Relaxed surfaces of BiHf6N4Mg29 (P3m1)

Miller indices refer to the conventional cell with roughly a = 3.2 Å, c = 91.9 Å. A slab's termination, or an adsorbate's site, needn't be the most stable one. Unless it was free, the lattice is the bulk crystal's, which may come from another functional.

A (0001) slab (1 Bi, 6 Hf, 29 Mg and 4 N atoms), relaxed in RPBE with the first 36 atoms held:
40
Lattice="3.2064 0 0 -1.6032 2.7768 0 0 0 104.7824" pbc="T T F"
N 1.603 0.926 11.478
Hf 0 0 12.761
N 0 1.851 14.064
Hf 1.603 0.926 15.456
Hf 0 0 17.963
N 0 1.851 19.345
Hf 1.603 0.926 20.661
N 0 0 21.948
Hf 0 1.851 23.275
Mg 1.603 0.926 25.809
Mg 0 1.851 28.352
Mg 1.603 0.926 30.888
Mg 0 1.851 33.433
Mg 1.603 0.926 35.986
Mg 0 1.851 38.54
Mg 1.603 0.926 41.097
Mg 0 1.851 43.654
Mg 1.603 0.926 46.211
Mg 0 1.851 48.769
Mg 1.603 0.926 51.324
Mg 0 1.851 53.879
Mg 1.603 0.926 56.429
Mg 0 1.851 58.978
Mg 1.603 0.926 61.527
Mg 0 1.851 64.076
Mg 1.603 0.926 66.626
Mg 0 1.851 69.181
Mg 1.603 0.926 71.736
Mg 0 1.851 74.291
Mg 1.603 0.926 76.844
Mg 0 1.851 79.397
Mg 1.603 0.926 81.95
Mg 0 1.851 84.505
Mg 1.603 0.926 87.058
Mg 0 1.851 89.615
Mg 1.603 0.926 92.174
Bi 0 0 7.53
Hf 0 1.851 10.122
Mg 0 1.851 94.79
Mg 1.603 0.926 97.454

A (0001) slab with Cl added as an adsorbate (3 Bi, 1 Cl, 18 Hf, 87 Mg and 12 N atoms), relaxed in RPBE with the first 114 atoms held:
121
Lattice="0 5.5536 0 -4.8095 2.7768 0 0 0 104.7824" pbc="T T F"
Bi 0 0 6.28
Bi -1.603 2.777 6.28
Bi -3.206 5.554 6.28
Hf -3.206 1.851 8.872
Hf 0 1.851 8.872
Hf -1.603 4.628 8.872
N -1.603 0.926 10.228
N -3.206 3.702 10.228
N 0 3.702 10.228
Hf 0 0 11.511
Hf -1.603 2.777 11.511
Hf -3.206 5.554 11.511
N -3.206 1.851 12.814
N 0 1.851 12.814
N -1.603 4.628 12.814
Hf -1.603 0.926 14.206
Hf -3.206 3.702 14.206
Hf 0 3.702 14.206
Hf 0 0 16.713
Hf -1.603 2.777 16.713
Hf -3.206 5.554 16.713
N -3.206 1.851 18.095
N 0 1.851 18.095
N -1.603 4.628 18.095
Hf -1.603 0.926 19.411
Hf -3.206 3.702 19.411
Hf 0 3.702 19.411
N 0 0 20.698
N -1.603 2.777 20.698
N -3.206 5.554 20.698
Hf -3.206 1.851 22.025
Hf 0 1.851 22.025
Hf -1.603 4.628 22.025
Mg -1.603 0.926 24.559
Mg -3.206 3.702 24.559
Mg 0 3.702 24.559
Mg -3.206 1.851 27.102
Mg 0 1.851 27.102
Mg -1.603 4.628 27.102
Mg -1.603 0.926 29.638
Mg -3.206 3.702 29.638
Mg 0 3.702 29.638
Mg -3.206 1.851 32.183
Mg 0 1.851 32.183
Mg -1.603 4.628 32.183
Mg -1.603 0.926 34.736
Mg -3.206 3.702 34.736
Mg 0 3.702 34.736
Mg -3.206 1.851 37.29
Mg 0 1.851 37.29
Mg -1.603 4.628 37.29
Mg -1.603 0.926 39.847
Mg -3.206 3.702 39.847
Mg 0 3.702 39.847
Mg -3.206 1.851 42.404
Mg 0 1.851 42.404
Mg -1.603 4.628 42.404
Mg -1.603 0.926 44.961
Mg -3.206 3.702 44.961
Mg 0 3.702 44.961
Mg -3.206 1.851 47.519
Mg 0 1.851 47.519
Mg -1.603 4.628 47.519
Mg -1.603 0.926 50.074
Mg -3.206 3.702 50.074
Mg 0 3.702 50.074
Mg -3.206 1.851 52.629
Mg 0 1.851 52.629
Mg -1.603 4.628 52.629
Mg -1.603 0.926 55.179
Mg -3.206 3.702 55.179
Mg 0 3.702 55.179
Mg -3.206 1.851 57.728
Mg 0 1.851 57.728
Mg -1.603 4.628 57.728
Mg -1.603 0.926 60.277
Mg -3.206 3.702 60.277
Mg 0 3.702 60.277
Mg -3.206 1.851 62.826
Mg 0 1.851 62.826
Mg -1.603 4.628 62.826
Mg -1.603 0.926 65.376
Mg -3.206 3.702 65.376
Mg 0 3.702 65.376
Mg -3.206 1.851 67.931
Mg 0 1.851 67.931
Mg -1.603 4.628 67.931
Mg -1.603 0.926 70.486
Mg -3.206 3.702 70.486
Mg 0 3.702 70.486
Mg -3.206 1.851 73.041
Mg 0 1.851 73.041
Mg -1.603 4.628 73.041
Mg -1.603 0.926 75.594
Mg -3.206 3.702 75.594
Mg 0 3.702 75.594
Mg -3.206 1.851 78.147
Mg 0 1.851 78.147
Mg -1.603 4.628 78.147
Mg -1.603 0.926 80.7
Mg -3.206 3.702 80.7
Mg 0 3.702 80.7
Mg -3.206 1.851 83.255
Mg 0 1.851 83.255
Mg -1.603 4.628 83.255
Mg -1.603 0.926 85.808
Mg -3.206 3.702 85.808
Mg 0 3.702 85.808
Mg -3.206 1.851 88.365
Mg 0 1.851 88.365
Mg -1.603 4.628 88.365
Mg -1.603 0.926 90.924
Mg -3.206 3.702 90.924
Mg 0 3.702 90.924
Mg 0 1.844 93.582
Mg -3.212 1.855 93.582
Mg -1.597 4.632 93.582
Mg -1.616 0.933 96.217
Mg -3.193 3.711 96.217
Mg -0.001 3.687 96.217
Cl -4.809 2.776 98.058

A (0001) slab with Cl added as an adsorbate (3 Bi, 1 Cl, 18 Hf, 87 Mg and 12 N atoms), relaxed in RPBE with the first 114 atoms held:
121
Lattice="0 5.5536 0 -4.8095 2.7768 0 0 0 104.7824" pbc="T T F"
Bi 0 0 6.28
Bi -1.603 2.777 6.28
Bi -3.206 5.554 6.28
Hf -3.206 1.851 8.872
Hf 0 1.851 8.872
Hf -1.603 4.628 8.872
N -1.603 0.926 10.228
N -3.206 3.702 10.228
N 0 3.702 10.228
Hf 0 0 11.511
Hf -1.603 2.777 11.511
Hf -3.206 5.554 11.511
N -3.206 1.851 12.814
N 0 1.851 12.814
N -1.603 4.628 12.814
Hf -1.603 0.926 14.206
Hf -3.206 3.702 14.206
Hf 0 3.702 14.206
Hf 0 0 16.713
Hf -1.603 2.777 16.713
Hf -3.206 5.554 16.713
N -3.206 1.851 18.095
N 0 1.851 18.095
N -1.603 4.628 18.095
Hf -1.603 0.926 19.411
Hf -3.206 3.702 19.411
Hf 0 3.702 19.411
N 0 0 20.698
N -1.603 2.777 20.698
N -3.206 5.554 20.698
Hf -3.206 1.851 22.025
Hf 0 1.851 22.025
Hf -1.603 4.628 22.025
Mg -1.603 0.926 24.559
Mg -3.206 3.702 24.559
Mg 0 3.702 24.559
Mg -3.206 1.851 27.102
Mg 0 1.851 27.102
Mg -1.603 4.628 27.102
Mg -1.603 0.926 29.638
Mg -3.206 3.702 29.638
Mg 0 3.702 29.638
Mg -3.206 1.851 32.183
Mg 0 1.851 32.183
Mg -1.603 4.628 32.183
Mg -1.603 0.926 34.736
Mg -3.206 3.702 34.736
Mg 0 3.702 34.736
Mg -3.206 1.851 37.29
Mg 0 1.851 37.29
Mg -1.603 4.628 37.29
Mg -1.603 0.926 39.847
Mg -3.206 3.702 39.847
Mg 0 3.702 39.847
Mg -3.206 1.851 42.404
Mg 0 1.851 42.404
Mg -1.603 4.628 42.404
Mg -1.603 0.926 44.961
Mg -3.206 3.702 44.961
Mg 0 3.702 44.961
Mg -3.206 1.851 47.519
Mg 0 1.851 47.519
Mg -1.603 4.628 47.519
Mg -1.603 0.926 50.074
Mg -3.206 3.702 50.074
Mg 0 3.702 50.074
Mg -3.206 1.851 52.629
Mg 0 1.851 52.629
Mg -1.603 4.628 52.629
Mg -1.603 0.926 55.179
Mg -3.206 3.702 55.179
Mg 0 3.702 55.179
Mg -3.206 1.851 57.728
Mg 0 1.851 57.728
Mg -1.603 4.628 57.728
Mg -1.603 0.926 60.277
Mg -3.206 3.702 60.277
Mg 0 3.702 60.277
Mg -3.206 1.851 62.826
Mg 0 1.851 62.826
Mg -1.603 4.628 62.826
Mg -1.603 0.926 65.376
Mg -3.206 3.702 65.376
Mg 0 3.702 65.376
Mg -3.206 1.851 67.931
Mg 0 1.851 67.931
Mg -1.603 4.628 67.931
Mg -1.603 0.926 70.486
Mg -3.206 3.702 70.486
Mg 0 3.702 70.486
Mg -3.206 1.851 73.041
Mg 0 1.851 73.041
Mg -1.603 4.628 73.041
Mg -1.603 0.926 75.594
Mg -3.206 3.702 75.594
Mg 0 3.702 75.594
Mg -3.206 1.851 78.147
Mg 0 1.851 78.147
Mg -1.603 4.628 78.147
Mg -1.603 0.926 80.7
Mg -3.206 3.702 80.7
Mg 0 3.702 80.7
Mg -3.206 1.851 83.255
Mg 0 1.851 83.255
Mg -1.603 4.628 83.255
Mg -1.603 0.926 85.808
Mg -3.206 3.702 85.808
Mg 0 3.702 85.808
Mg -3.206 1.851 88.365
Mg 0 1.851 88.365
Mg -1.603 4.628 88.365
Mg -1.603 0.926 90.924
Mg -3.206 3.702 90.924
Mg 0 3.702 90.924
Mg -3.206 1.855 93.596
Mg -4.807 4.626 93.596
Mg -1.606 4.626 93.596
Mg -1.603 0.926 96.224
Mg 0 3.702 96.224
Mg -3.206 3.702 96.28
Cl -3.206 3.702 98.574

A (0001) slab with OH added as an adsorbate (3 Bi, 1 H, 18 Hf, 87 Mg, 12 N and 1 O atoms), relaxed in RPBE with the first 114 atoms held:
122
Lattice="0 5.5536 0 -4.8095 2.7768 0 0 0 104.7824" pbc="T T F"
Bi 0 0 6.28
Bi -1.603 2.777 6.28
Bi -3.206 5.554 6.28
Hf -3.206 1.851 8.872
Hf 0 1.851 8.872
Hf -1.603 4.628 8.872
N -1.603 0.926 10.228
N -3.206 3.702 10.228
N 0 3.702 10.228
Hf 0 0 11.511
Hf -1.603 2.777 11.511
Hf -3.206 5.554 11.511
N -3.206 1.851 12.814
N 0 1.851 12.814
N -1.603 4.628 12.814
Hf -1.603 0.926 14.206
Hf -3.206 3.702 14.206
Hf 0 3.702 14.206
Hf 0 0 16.713
Hf -1.603 2.777 16.713
Hf -3.206 5.554 16.713
N -3.206 1.851 18.095
N 0 1.851 18.095
N -1.603 4.628 18.095
Hf -1.603 0.926 19.411
Hf -3.206 3.702 19.411
Hf 0 3.702 19.411
N 0 0 20.698
N -1.603 2.777 20.698
N -3.206 5.554 20.698
Hf -3.206 1.851 22.025
Hf 0 1.851 22.025
Hf -1.603 4.628 22.025
Mg -1.603 0.926 24.559
Mg -3.206 3.702 24.559
Mg 0 3.702 24.559
Mg -3.206 1.851 27.102
Mg 0 1.851 27.102
Mg -1.603 4.628 27.102
Mg -1.603 0.926 29.638
Mg -3.206 3.702 29.638
Mg 0 3.702 29.638
Mg -3.206 1.851 32.183
Mg 0 1.851 32.183
Mg -1.603 4.628 32.183
Mg -1.603 0.926 34.736
Mg -3.206 3.702 34.736
Mg 0 3.702 34.736
Mg -3.206 1.851 37.29
Mg 0 1.851 37.29
Mg -1.603 4.628 37.29
Mg -1.603 0.926 39.847
Mg -3.206 3.702 39.847
Mg 0 3.702 39.847
Mg -3.206 1.851 42.404
Mg 0 1.851 42.404
Mg -1.603 4.628 42.404
Mg -1.603 0.926 44.961
Mg -3.206 3.702 44.961
Mg 0 3.702 44.961
Mg -3.206 1.851 47.519
Mg 0 1.851 47.519
Mg -1.603 4.628 47.519
Mg -1.603 0.926 50.074
Mg -3.206 3.702 50.074
Mg 0 3.702 50.074
Mg -3.206 1.851 52.629
Mg 0 1.851 52.629
Mg -1.603 4.628 52.629
Mg -1.603 0.926 55.179
Mg -3.206 3.702 55.179
Mg 0 3.702 55.179
Mg -3.206 1.851 57.728
Mg 0 1.851 57.728
Mg -1.603 4.628 57.728
Mg -1.603 0.926 60.277
Mg -3.206 3.702 60.277
Mg 0 3.702 60.277
Mg -3.206 1.851 62.826
Mg 0 1.851 62.826
Mg -1.603 4.628 62.826
Mg -1.603 0.926 65.376
Mg -3.206 3.702 65.376
Mg 0 3.702 65.376
Mg -3.206 1.851 67.931
Mg 0 1.851 67.931
Mg -1.603 4.628 67.931
Mg -1.603 0.926 70.486
Mg -3.206 3.702 70.486
Mg 0 3.702 70.486
Mg -3.206 1.851 73.041
Mg 0 1.851 73.041
Mg -1.603 4.628 73.041
Mg -1.603 0.926 75.594
Mg -3.206 3.702 75.594
Mg 0 3.702 75.594
Mg -3.206 1.851 78.147
Mg 0 1.851 78.147
Mg -1.603 4.628 78.147
Mg -1.603 0.926 80.7
Mg -3.206 3.702 80.7
Mg 0 3.702 80.7
Mg -3.206 1.851 83.255
Mg 0 1.851 83.255
Mg -1.603 4.628 83.255
Mg -1.603 0.926 85.808
Mg -3.206 3.702 85.808
Mg 0 3.702 85.808
Mg -3.206 1.851 88.365
Mg 0 1.851 88.365
Mg -1.603 4.628 88.365
Mg -1.603 0.926 90.924
Mg -3.206 3.702 90.924
Mg 0 3.702 90.924
Mg -3.207 7.404 93.526
Mg -0.001 1.851 93.612
Mg -1.604 4.628 93.612
Mg -3.208 3.699 96.226
Mg -4.809 6.48 96.226
Mg -1.606 6.48 96.226
O -3.208 7.404 97.248
H -3.208 7.404 98.222

A (0001) slab with OH added as an adsorbate (3 Bi, 1 H, 18 Hf, 87 Mg, 12 N and 1 O atoms), relaxed in RPBE with the first 114 atoms held:
122
Lattice="0 5.5536 0 -4.8095 2.7768 0 0 0 104.7824" pbc="T T F"
Bi 0 0 6.28
Bi -1.603 2.777 6.28
Bi -3.206 5.554 6.28
Hf -3.206 1.851 8.872
Hf 0 1.851 8.872
Hf -1.603 4.628 8.872
N -1.603 0.926 10.228
N -3.206 3.702 10.228
N 0 3.702 10.228
Hf 0 0 11.511
Hf -1.603 2.777 11.511
Hf -3.206 5.554 11.511
N -3.206 1.851 12.814
N 0 1.851 12.814
N -1.603 4.628 12.814
Hf -1.603 0.926 14.206
Hf -3.206 3.702 14.206
Hf 0 3.702 14.206
Hf 0 0 16.713
Hf -1.603 2.777 16.713
Hf -3.206 5.554 16.713
N -3.206 1.851 18.095
N 0 1.851 18.095
N -1.603 4.628 18.095
Hf -1.603 0.926 19.411
Hf -3.206 3.702 19.411
Hf 0 3.702 19.411
N 0 0 20.698
N -1.603 2.777 20.698
N -3.206 5.554 20.698
Hf -3.206 1.851 22.025
Hf 0 1.851 22.025
Hf -1.603 4.628 22.025
Mg -1.603 0.926 24.559
Mg -3.206 3.702 24.559
Mg 0 3.702 24.559
Mg -3.206 1.851 27.102
Mg 0 1.851 27.102
Mg -1.603 4.628 27.102
Mg -1.603 0.926 29.638
Mg -3.206 3.702 29.638
Mg 0 3.702 29.638
Mg -3.206 1.851 32.183
Mg 0 1.851 32.183
Mg -1.603 4.628 32.183
Mg -1.603 0.926 34.736
Mg -3.206 3.702 34.736
Mg 0 3.702 34.736
Mg -3.206 1.851 37.29
Mg 0 1.851 37.29
Mg -1.603 4.628 37.29
Mg -1.603 0.926 39.847
Mg -3.206 3.702 39.847
Mg 0 3.702 39.847
Mg -3.206 1.851 42.404
Mg 0 1.851 42.404
Mg -1.603 4.628 42.404
Mg -1.603 0.926 44.961
Mg -3.206 3.702 44.961
Mg 0 3.702 44.961
Mg -3.206 1.851 47.519
Mg 0 1.851 47.519
Mg -1.603 4.628 47.519
Mg -1.603 0.926 50.074
Mg -3.206 3.702 50.074
Mg 0 3.702 50.074
Mg -3.206 1.851 52.629
Mg 0 1.851 52.629
Mg -1.603 4.628 52.629
Mg -1.603 0.926 55.179
Mg -3.206 3.702 55.179
Mg 0 3.702 55.179
Mg -3.206 1.851 57.728
Mg 0 1.851 57.728
Mg -1.603 4.628 57.728
Mg -1.603 0.926 60.277
Mg -3.206 3.702 60.277
Mg 0 3.702 60.277
Mg -3.206 1.851 62.826
Mg 0 1.851 62.826
Mg -1.603 4.628 62.826
Mg -1.603 0.926 65.376
Mg -3.206 3.702 65.376
Mg 0 3.702 65.376
Mg -3.206 1.851 67.931
Mg 0 1.851 67.931
Mg -1.603 4.628 67.931
Mg -1.603 0.926 70.486
Mg -3.206 3.702 70.486
Mg 0 3.702 70.486
Mg -3.206 1.851 73.041
Mg 0 1.851 73.041
Mg -1.603 4.628 73.041
Mg -1.603 0.926 75.594
Mg -3.206 3.702 75.594
Mg 0 3.702 75.594
Mg -3.206 1.851 78.147
Mg 0 1.851 78.147
Mg -1.603 4.628 78.147
Mg -1.603 0.926 80.7
Mg -3.206 3.702 80.7
Mg 0 3.702 80.7
Mg -3.206 1.851 83.255
Mg 0 1.851 83.255
Mg -1.603 4.628 83.255
Mg -1.603 0.926 85.808
Mg -3.206 3.702 85.808
Mg 0 3.702 85.808
Mg -3.206 1.851 88.365
Mg 0 1.851 88.365
Mg -1.603 4.628 88.365
Mg -1.603 0.926 90.924
Mg -3.206 3.702 90.924
Mg 0 3.702 90.924
Mg 0 1.849 93.577
Mg -3.208 1.852 93.576
Mg -1.602 4.629 93.576
Mg -1.593 0.921 96.232
Mg -3.216 3.694 96.231
Mg -0.001 3.714 96.231
O -0.001 5.553 97.277
H 0 5.553 98.25
